Relaxed structures from a DFT study of the 180° domain wall on (21-30) in wurtzite Al0.870B0.130N

They can include metastable forms and reference structures, such as a clean host or a free molecule. Learned potentials proposed many of the starting structures, and made any amorphous part.

The alloy with the wall at one place (Al94B14N108), relaxed in r2SCAN+rVV10:
216
Lattice="9.7419 0 0 0 8.0453 0 -0.0854 2.7991 27.0622" pbc="T T T"
N 7.359 0.106 0.192
Al 9.242 0.184 0.305
N 2.497 0.192 0.378
Al 4.423 0.192 0.405
N 0.052 1.988 0.529
Al 1.943 1.91 0.672
N 4.948 1.916 0.701
Al 6.855 1.853 0.65
B 9.221 5.312 1.364
N 2.554 5.373 1.365
Al 4.412 5.377 1.371
N 7.617 5.355 1.364
N 0.01 6.892 1.593
Al 1.906 7.044 1.656
Al 6.897 7.035 1.651
N 5.038 7.066 1.71
Al 9.264 2.541 2.228
N 7.408 2.449 2.341
N 2.511 2.511 2.341
Al 4.396 2.511 2.353
N 0.015 4.347 2.525
Al 1.922 4.248 2.641
N 5.028 4.238 2.681
Al 6.887 4.24 2.666
N 2.583 7.64 3.314
Al 9.232 7.581 3.31
Al 4.473 7.628 3.401
N 7.334 7.516 3.476
N 0.087 1.315 3.567
Al 1.976 1.313 3.66
N 4.973 1.339 3.685
Al 6.839 1.285 3.689
N 2.587 4.766 4.322
Al 9.23 4.851 4.286
Al 4.477 4.81 4.376
N 7.33 4.98 4.378
N 0.194 6.515 4.648
Al 2.055 6.502 4.662
B 6.795 6.515 4.718
N 5.11 6.556 4.865
N 7.415 1.915 5.34
Al 9.294 1.881 5.288
Al 4.406 1.84 5.367
N 2.534 1.877 5.37
N 0.093 3.64 5.595
Al 1.98 3.627 5.654
N 4.987 3.587 5.678
Al 6.85 3.668 5.662
N 7.394 7.008 6.123
N 2.806 7.045 6.299
B 4.446 7.062 6.341
Al 9.268 7.056 6.267
N 0.155 0.719 6.64
Al 6.821 8.729 6.619
N 4.922 8.586 6.678
Al 2.043 8.725 6.707
Al 4.418 4.221 7.311
N 7.421 4.21 7.348
Al 9.298 4.202 7.308
N 2.543 4.171 7.361
N 4.93 6.054 7.543
N 0.161 5.942 7.622
Al 2.046 5.954 7.63
Al 6.827 5.957 7.577
N 7.451 1.25 8.307
Al 9.35 1.279 8.333
Al 4.394 1.234 8.38
N 2.5 1.165 8.502
N 4.992 2.998 8.595
N 0.101 3.042 8.664
Al 1.969 2.984 8.693
Al 6.874 3.003 8.655
Al 4.396 6.535 9.309
N 7.472 6.517 9.272
Al 9.367 6.511 9.32
N 2.511 6.666 9.317
B 1.984 8.166 9.639
N 0.365 8.206 9.69
Al 6.852 8.222 9.716
N 4.979 8.225 9.824
Al 4.427 3.525 10.3
N 2.577 3.629 10.32
N 7.408 3.571 10.38
Al 9.297 3.603 10.374
N 4.986 5.284 10.569
Al 6.903 5.33 10.585
Al 2.033 5.373 10.575
N 0.141 5.35 10.679
N 2.656 8.587 11.129
B 4.367 8.799 11.152
N 7.517 8.845 11.311
Al 9.408 8.838 11.322
N 4.811 2.161 11.493
Al 2.182 2.379 11.649
Al 6.662 2.397 11.677
N 0.247 2.474 11.65
B 2.957 7.488 12.142
Al 5.103 5.928 12.31
N 6.978 5.981 12.339
N 2.3 6.147 12.298
Al 0.32 6.04 12.402
N 4.403 7.698 12.467
Al 7.58 7.673 12.732
N 9.466 7.694 12.795
Al 0.288 3.138 13.38
N 2.155 3.137 13.374
N 6.731 3.156 13.437
N 4.638 4.66 13.679
Al 2.759 4.855 13.655
Al 7.551 4.857 13.693
N 9.449 4.879 13.732
B 5.252 3.267 13.758
Al 4.999 8.377 14.183
N 6.88 8.299 14.314
Al 0.367 8.321 14.409
N 2.229 8.251 14.547
N 4.631 2.175 14.592
Al 2.735 1.999 14.708
Al 7.486 1.974 14.73
N 9.37 1.997 14.671
N 2.205 5.668 15.292
B 2.813 7.116 15.262
Al 5.119 5.467 15.365
N 6.988 5.474 15.363
Al 0.292 5.557 15.445
N 4.318 7.177 15.518
Al 7.527 7.22 15.765
N 9.444 7.299 15.879
N 2.079 2.654 16.329
Al 0.198 2.599 16.357
Al 5.12 2.595 16.41
N 6.993 2.614 16.441
N 4.559 4.346 16.725
Al 2.671 4.395 16.706
N 9.41 4.351 16.733
Al 7.542 4.383 16.786
B 0.368 8.011 17.063
Al 4.982 7.721 17.298
N 6.786 7.744 17.293
N 1.754 7.779 17.406
N 9.427 9.277 17.599
N 4.419 9.46 17.649
Al 7.505 9.332 17.718
Al 2.551 9.447 17.665
N 2.008 4.841 18.377
Al 5.096 4.933 18.424
Al 0.142 4.827 18.487
N 7.027 4.994 18.534
Al 2.421 6.619 18.677
N 4.326 6.614 18.663
B 7.706 6.252 19.189
N 9.151 6.386 19.194
Al 0.205 9.799 19.367
N 6.931 9.922 19.426
N 2.064 9.972 19.382
Al 5.033 9.956 19.366
N 9.36 3.503 19.728
Al 2.625 3.67 19.7
N 4.522 3.682 19.699
Al 7.5 3.617 19.8
N 6.92 6.943 20.297
Al 5.034 7.072 20.322
N 1.779 7.065 20.39
B 0.125 7.027 20.457
N 9.393 8.569 20.706
Al 7.523 8.677 20.72
Al 2.546 8.772 20.719
N 4.463 8.794 20.721
Al 0.182 4.201 21.379
N 2.058 4.191 21.39
Al 5.043 4.211 21.42
N 6.928 4.178 21.513
Al 2.537 5.952 21.708
N 4.452 5.961 21.712
N 9.405 5.997 21.711
Al 7.53 5.946 21.792
Al 0.122 9.308 22.4
N 2 9.347 22.402
Al 5.087 9.316 22.414
N 7 9.173 22.519
Al 2.611 3.027 22.729
N 9.35 3.051 22.735
Al 7.496 2.947 22.823
N 4.512 3.02 22.75
N 2.003 6.501 23.405
Al 5.074 6.517 23.402
Al 0.134 6.509 23.453
N 6.992 6.648 23.485
Al 2.605 8.213 23.735
B 7.558 8.224 23.728
N 9.139 8.2 23.749
N 4.462 8.216 23.753
Al 0.134 3.622 24.445
N 1.994 3.598 24.397
Al 5.091 3.57 24.456
N 6.998 3.485 24.569
Al 2.565 5.327 24.722
N 4.457 5.311 24.707
Al 7.532 5.335 24.821
N 9.406 5.411 24.951
N 7.051 8.879 25.281
Al 0.063 8.707 25.435
N 1.92 8.777 25.369
Al 5.135 8.798 25.389
B 7.566 10.432 25.625
N 9.159 10.433 25.637
Al 2.568 10.463 25.681
N 4.442 10.463 25.718
N 1.856 5.922 26.344
B 0.229 5.916 26.408
Al 4.998 5.933 26.362
N 6.856 5.938 26.393
Al 2.495 7.612 26.676
N 4.431 7.633 26.665
Al 7.553 7.597 26.656
N 9.433 7.447 26.831

The alloy with the wall at one place (Al94B14N108), relaxed in r2SCAN+rVV10:
216
Lattice="9.7419 0 0 0 8.0453 0 -0.0854 2.7991 27.0622" pbc="T T T"
N 7.35 0.12 0.187
Al 9.229 0.194 0.287
N 2.487 0.202 0.363
Al 4.416 0.206 0.395
N 0.04 2.001 0.513
Al 6.848 1.869 0.637
Al 1.932 1.923 0.653
N 4.939 1.934 0.697
B 9.204 5.333 1.364
N 2.538 5.386 1.355
Al 4.398 5.392 1.37
N 7.601 5.368 1.357
N 9.735 6.908 1.589
Al 1.893 7.06 1.646
Al 6.881 7.054 1.646
N 5.02 7.085 1.715
Al 9.246 2.561 2.212
N 2.493 2.529 2.328
N 7.388 2.47 2.337
Al 4.38 2.53 2.351
N -0.004 4.367 2.525
Al 1.904 4.267 2.637
N 5.004 4.259 2.697
Al 6.865 4.262 2.669
Al 9.208 7.604 3.305
N 2.559 7.66 3.313
Al 4.452 7.652 3.408
N 7.309 7.538 3.482
N 0.063 1.341 3.562
Al 1.953 1.338 3.648
Al 6.813 1.31 3.691
N 4.947 1.366 3.701
N 2.559 4.788 4.328
Al 9.203 4.874 4.287
Al 4.451 4.835 4.398
N 7.3 5.004 4.388
N 0.164 6.541 4.652
Al 2.026 6.525 4.663
B 6.761 6.542 4.733
N 5.079 6.587 4.887
Al 9.257 1.91 5.278
N 2.506 1.909 5.359
Al 4.379 1.874 5.387
N 7.377 1.942 5.351
N 0.06 3.666 5.603
N 4.95 3.623 5.726
Al 1.949 3.655 5.665
Al 6.815 3.699 5.68
N 7.353 7.037 6.144
N 2.765 7.072 6.312
Al 9.228 7.083 6.268
B 4.403 7.101 6.38
Al 6.773 0.715 6.639
N 0.117 0.752 6.632
Al 2.006 0.716 6.674
N 4.873 8.631 6.725
Al 9.257 4.231 7.315
N 2.51 4.189 7.381
N 7.375 4.245 7.367
Al 4.384 4.261 7.373
N 0.124 5.968 7.625
Al 2.013 5.965 7.64
Al 6.775 5.995 7.61
N 4.875 6.111 7.597
N 7.397 1.29 8.331
Al 9.283 1.333 8.308
N 2.44 1.184 8.498
Al 4.357 1.277 8.466
Al 1.942 3.036 8.748
N 4.939 3.046 8.696
Al 6.825 3.048 8.688
N 0.074 3.071 8.67
Al 9.297 6.516 9.317
N 7.411 6.553 9.303
N 2.449 6.74 9.332
B 1.813 8.121 9.336
Al 4.366 6.654 9.388
N 0.327 8.231 9.616
Al 6.809 8.27 9.765
N 4.928 8.355 9.959
Al 4.421 3.602 10.425
N 7.382 3.607 10.384
Al 9.284 3.628 10.376
N 2.558 3.696 10.372
N 4.967 5.388 10.637
N 0.105 5.381 10.676
Al 6.859 5.38 10.67
Al 1.972 5.475 10.701
Al 9.477 8.818 11.347
N 7.586 8.815 11.369
B 4.301 8.77 11.577
Al 2.135 2.446 11.736
N 0.252 2.508 11.688
N 2.755 8.722 11.711
Al 6.793 2.442 11.763
N 4.868 2.396 11.871
Al 4.426 6.006 12.325
N 7.48 5.961 12.359
Al 9.373 5.98 12.386
N 2.564 6.172 12.356
N 0.434 7.666 12.62
B 2.089 7.653 12.605
N 5.015 7.774 12.558
Al 6.898 7.688 12.671
B 4.357 3.093 13.319
N 7.499 3.077 13.339
Al 9.379 3.122 13.329
N 2.75 3.2 13.323
N 4.93 4.633 13.568
Al 6.856 4.748 13.649
N 0.221 4.835 13.72
Al 2.129 4.914 13.675
N 2.293 8.108 14.418
Al 0.422 8.243 14.389
Al 5.018 8.322 14.352
N 6.954 8.215 14.467
N 4.626 2.083 14.569
Al 2.744 1.903 14.67
N 9.502 1.882 14.697
Al 7.581 1.878 14.756
Al 5.01 5.385 15.35
N 6.94 5.396 15.387
N 2.246 5.614 15.422
Al 0.332 5.465 15.489
B 2.74 7.108 15.585
N 4.35 7.132 15.672
Al 7.586 7.081 15.815
N 9.493 7.207 15.851
Al 0.274 2.521 16.349
Al 5.158 2.53 16.322
N 2.138 2.568 16.3
N 7.04 2.476 16.442
N 4.572 4.243 16.726
Al 2.706 4.299 16.706
N 9.413 4.252 16.721
Al 7.539 4.272 16.752
B 0.44 7.906 17.01
N 1.954 7.694 17.111
Al 5.108 7.621 17.37
N 7.004 7.498 17.546
N 9.537 9.171 17.586
Al 2.673 9.394 17.612
N 4.546 9.379 17.63
Al 7.599 9.255 17.748
N 2.019 4.793 18.353
Al 5.133 4.857 18.399
Al 0.137 4.831 18.456
N 7.042 4.953 18.463
Al 2.479 6.559 18.613
N 4.368 6.54 18.676
B 7.635 6.47 18.86
N 9.206 6.476 19.02
Al 0.252 9.785 19.339
N 2.115 9.912 19.311
Al 5.092 9.932 19.348
N 6.986 9.918 19.404
N 9.394 3.493 19.692
Al 2.647 3.628 19.668
N 4.541 3.637 19.688
Al 7.53 3.636 19.753
N 6.942 6.969 20.222
B 0.135 7.033 20.341
Al 5.069 7.049 20.318
N 1.808 7.056 20.297
N 9.421 8.568 20.668
Al 2.583 8.747 20.683
Al 7.547 8.675 20.703
N 4.491 8.776 20.701
Al 0.2 4.191 21.342
N 2.076 4.168 21.353
Al 5.061 4.194 21.397
N 6.944 4.173 21.472
N 9.42 5.992 21.622
Al 2.545 5.94 21.653
N 4.464 5.943 21.695
Al 7.545 5.95 21.691
Al 0.14 9.303 22.364
N 2.02 9.335 22.361
Al 5.102 9.306 22.396
N 7.016 9.173 22.495
Al 2.626 3.018 22.704
N 4.527 3.01 22.735
N 9.365 3.047 22.706
Al 7.508 2.951 22.791
Al 0.13 6.502 23.389
N 2.003 6.494 23.353
Al 5.089 6.509 23.377
N 7.011 6.644 23.428
Al 2.612 8.203 23.706
N 4.471 8.209 23.737
B 7.57 8.214 23.68
N 9.149 8.196 23.713
Al 0.138 3.622 24.42
N 2 3.595 24.371
Al 5.096 3.571 24.439
N 7.005 3.486 24.542
Al 2.562 5.33 24.689
N 4.458 5.314 24.69
Al 7.536 5.343 24.787
N 9.41 5.416 24.915
N 1.922 8.776 25.341
N 7.052 8.885 25.266
Al 0.061 8.705 25.405
Al 5.136 8.801 25.375
B 7.567 10.431 25.592
N 9.159 10.435 25.618
Al 2.568 10.466 25.662
N 4.443 10.47 25.71
N 1.853 5.929 26.317
Al 4.992 5.942 26.346
B 0.225 5.928 26.381
N 6.853 5.944 26.365
Al 7.549 7.606 26.642
Al 2.489 7.62 26.662
N 4.428 7.644 26.663
N 9.427 7.456 26.811

The alloy with the wall at one place (Al94B14N108), relaxed in r2SCAN+rVV10:
216
Lattice="9.7419 0 0 0 8.0453 0 -0.0854 2.7991 27.0622" pbc="T T T"
N 7.355 0.112 0.19
Al 9.235 0.187 0.296
N 2.491 0.195 0.368
Al 4.419 0.199 0.403
N 0.047 1.994 0.523
Al 6.85 1.859 0.648
Al 1.939 1.915 0.664
N 4.942 1.924 0.705
B 9.21 5.328 1.372
N 2.543 5.381 1.361
Al 4.402 5.387 1.376
N 7.606 5.363 1.361
N -0.002 6.902 1.595
Al 6.885 7.048 1.652
Al 1.897 7.054 1.654
N 5.024 7.079 1.72
Al 9.251 2.558 2.22
N 2.498 2.526 2.335
N 7.393 2.466 2.341
Al 4.384 2.526 2.357
N 0.001 4.363 2.53
Al 1.909 4.263 2.644
N 5.009 4.254 2.7
Al 6.869 4.258 2.672
Al 9.213 7.603 3.309
N 2.563 7.659 3.316
Al 4.456 7.65 3.412
N 7.314 7.538 3.48
N 0.068 1.338 3.566
Al 1.957 1.336 3.656
Al 6.817 1.307 3.693
N 4.951 1.363 3.705
N 2.564 4.789 4.332
Al 9.207 4.875 4.29
Al 4.455 4.835 4.4
N 7.305 5.004 4.386
N 0.169 6.54 4.652
Al 2.03 6.525 4.669
B 6.766 6.543 4.731
N 5.083 6.586 4.887
N 7.382 1.945 5.347
Al 9.262 1.912 5.281
N 2.51 1.911 5.363
Al 4.382 1.875 5.39
N 0.065 3.668 5.603
N 4.954 3.623 5.726
Al 1.954 3.656 5.671
Al 6.819 3.7 5.676
N 7.358 7.041 6.136
N 2.769 7.076 6.314
Al 9.233 7.087 6.267
B 4.405 7.104 6.382
Al 6.777 0.719 6.633
N 0.122 0.755 6.632
Al 2.009 0.72 6.682
N 4.877 8.633 6.726
Al 9.262 4.236 7.313
N 2.515 4.195 7.384
Al 4.387 4.266 7.372
N 7.38 4.251 7.357
N 0.129 5.973 7.62
Al 2.016 5.971 7.644
Al 6.778 5.999 7.599
N 4.879 6.115 7.593
N 7.401 1.301 8.315
Al 9.288 1.34 8.307
N 2.447 1.195 8.502
Al 4.358 1.285 8.465
N 0.08 3.078 8.665
N 4.943 3.052 8.693
Al 6.83 3.056 8.675
Al 1.947 3.045 8.755
Al 9.3 6.529 9.308
N 7.412 6.564 9.283
N 2.454 6.747 9.333
Al 4.365 6.658 9.382
B 1.826 8.135 9.357
N 0.333 8.239 9.613
Al 6.812 8.279 9.743
N 4.927 8.358 9.96
Al 4.422 3.611 10.421
N 7.391 3.628 10.361
Al 9.293 3.642 10.371
N 2.56 3.711 10.381
N 4.968 5.396 10.628
N 0.108 5.396 10.664
Al 6.86 5.395 10.651
Al 1.973 5.495 10.708
N 7.583 8.833 11.326
Al 9.484 8.83 11.334
B 4.302 8.777 11.539
N 0.252 2.526 11.685
Al 2.148 2.454 11.741
Al 6.806 2.458 11.718
N 2.745 8.725 11.689
N 4.876 2.397 11.848
Al 4.418 5.999 12.316
N 7.473 5.983 12.326
Al 9.375 5.996 12.368
N 2.552 6.17 12.369
N 5.013 7.777 12.576
N 0.408 7.691 12.658
B 2.065 7.684 12.701
Al 6.888 7.719 12.652
B 4.387 3.068 13.345
N 7.496 3.095 13.322
Al 9.35 3.13 13.338
N 2.795 3.149 13.382
N 4.934 4.636 13.56
Al 6.861 4.786 13.616
N 0.209 4.846 13.702
Al 2.13 4.894 13.669
Al 4.356 8.342 14.232
N 2.472 8.109 14.295
N 7.515 8.29 14.287
Al 9.434 8.309 14.283
N 4.933 2.073 14.52
Al 2.094 1.909 14.614
N 0.2 1.976 14.621
Al 6.888 1.953 14.637
Al 5.02 5.41 15.334
N 6.939 5.442 15.352
N 2.22 5.616 15.411
Al 0.319 5.497 15.461
B 2.719 7.084 15.567
N 4.315 7.119 15.669
Al 7.561 7.134 15.773
N 9.487 7.219 15.85
N 2.146 2.6 16.346
Al 0.246 2.565 16.369
Al 5.071 2.555 16.364
N 6.994 2.553 16.419
Al 2.702 4.323 16.702
N 4.566 4.289 16.727
Al 7.526 4.321 16.731
N 9.398 4.29 16.72
B 0.456 7.96 16.91
N 1.944 7.71 17.071
Al 5.064 7.67 17.319
N 6.866 7.677 17.315
N 9.524 9.179 17.555
Al 2.646 9.41 17.617
Al 7.558 9.29 17.67
N 4.49 9.409 17.655
N 2.022 4.799 18.362
Al 5.127 4.883 18.406
Al 0.153 4.787 18.463
N 7.053 4.952 18.507
Al 2.478 6.568 18.611
N 4.365 6.567 18.668
B 7.724 6.233 19.135
N 9.182 6.36 19.155
Al 0.239 9.748 19.336
N 2.099 9.897 19.329
Al 5.089 9.923 19.35
N 6.986 9.886 19.393
N 9.396 3.455 19.703
Al 2.648 3.617 19.671
N 4.546 3.639 19.689
Al 7.532 3.584 19.772
N 6.951 6.911 20.272
N 1.807 7.041 20.313
Al 5.066 7.036 20.317
B 0.147 6.997 20.414
N 9.421 8.533 20.682
Al 7.551 8.645 20.694
Al 2.587 8.736 20.693
N 4.501 8.765 20.71
Al 0.206 4.167 21.355
N 2.081 4.154 21.36
Al 5.065 4.181 21.404
N 6.952 4.147 21.488
Al 2.553 5.923 21.665
N 4.47 5.932 21.703
N 9.433 5.967 21.681
Al 7.555 5.916 21.765
Al 0.143 9.282 22.375
N 2.024 9.32 22.372
Al 5.11 9.293 22.404
N 7.023 9.149 22.498
Al 2.631 3.003 22.712
N 4.532 2.997 22.742
N 9.37 3.025 22.718
Al 7.514 2.924 22.806
Al 0.148 6.489 23.429
N 2.018 6.482 23.368
Al 5.088 6.497 23.39
N 7.01 6.627 23.461
Al 2.62 8.193 23.717
N 4.478 8.199 23.747
B 7.575 8.201 23.699
N 9.154 8.181 23.73
Al 0.144 3.607 24.43
N 2.006 3.583 24.378
Al 5.101 3.558 24.447
N 7.01 3.472 24.552
Al 2.572 5.316 24.703
N 4.465 5.301 24.701
Al 7.541 5.325 24.811
N 9.416 5.399 24.935
N 7.058 8.873 25.273
Al 0.067 8.697 25.419
N 1.928 8.766 25.35
Al 5.141 8.791 25.385
B 7.572 10.421 25.606
N 9.164 10.425 25.629
Al 2.573 10.455 25.671
N 4.448 10.459 25.717
N 1.859 5.918 26.327
B 0.231 5.915 26.396
Al 4.997 5.932 26.357
N 6.858 5.935 26.381
Al 2.494 7.611 26.671
N 4.432 7.634 26.67
Al 7.555 7.596 26.652
N 9.433 7.446 26.82
